Relaxed structures: Nb3Mn8In

In Nb3Mn8In, one Nb atom in 9 (next to 1 In, 12 Mn and 3 Nb) was replaced by Ta or W. All runs used one cell of 36 atoms, in which the atoms and the lattice relaxed.

Nb3Mn8In (P3m1), spin-polarized, relaxed in PBEsol:
{"group": "P3m1", "cell": {"a": 4.749, "c": 7.856}, "sites": [["In", "1c", "2/3", "1/3", 0.8734], ["Mn", "1b", "1/3", "2/3", 0.4253], ["Mn", "1b", "1/3", "2/3", 0.936], ["Mn", "3d", 0.1622, 0.3244, 0.682], ["Mn", "3d", 0.5057, 0.0113, 0.1881], ["Nb", "1a", 0, 0, 0.3698], ["Nb", "1a", 0, 0, 0.997], ["Nb", "1c", "2/3", "1/3", 0.5072]]}

Ta substituting for Nb (next to 1 In, 12 Mn and 3 Nb) in Nb3Mn8In (P3m1), 1 in 9, spin-polarized, relaxed in PBEsol:
{"group": "P31m", "cell": {"a": 8.226, "c": 7.854}, "sites": [["In", "1a", 0, 0, 0.8736], ["In", "2b", "1/3", "2/3", 0.8732], ["Mn", "3c", 0, 0.1608, 0.1886], ["Mn", "3c", 0, 0.3324, 0.4257], ["Mn", "3c", 0, 0.3333, 0.9363], ["Mn", "3c", 0, 0.5043, 0.682], ["Mn", "6d", 0.1619, 0.829, 0.6819], ["Mn", "6d", 0.1725, 0.5056, 0.188], ["Nb", "2b", "1/3", "2/3", 0.5072], ["Nb", "3c", 0, 0.6656, 0.3697], ["Nb", "3c", 0, 0.6666, 0.997], ["Ta", "1a", 0, 0, 0.5055]]}

W substituting for Nb (next to 1 In, 12 Mn and 3 Nb) in Nb3Mn8In (P3m1), 1 in 9, spin-polarized, relaxed in PBEsol:
{"group": "P31m", "cell": {"a": 8.209, "c": 7.846}, "sites": [["In", "1a", 0, 0, 0.8743], ["In", "2b", "1/3", "2/3", 0.8725], ["Mn", "3c", 0, 0.1609, 0.1898], ["Mn", "3c", 0, 0.331, 0.4257], ["Mn", "3c", 0, 0.3335, 0.935], ["Mn", "3c", 0, 0.5048, 0.6819], ["Mn", "6d", 0.1611, 0.8302, 0.681], ["Mn", "6d", 0.172, 0.5061, 0.188], ["Nb", "2b", "1/3", "2/3", 0.5065], ["Nb", "3c", 0, 0.667, 0.9977], ["Nb", "3c", 0, 0.6685, 0.3707], ["W", "1a", 0, 0, 0.5081]]}
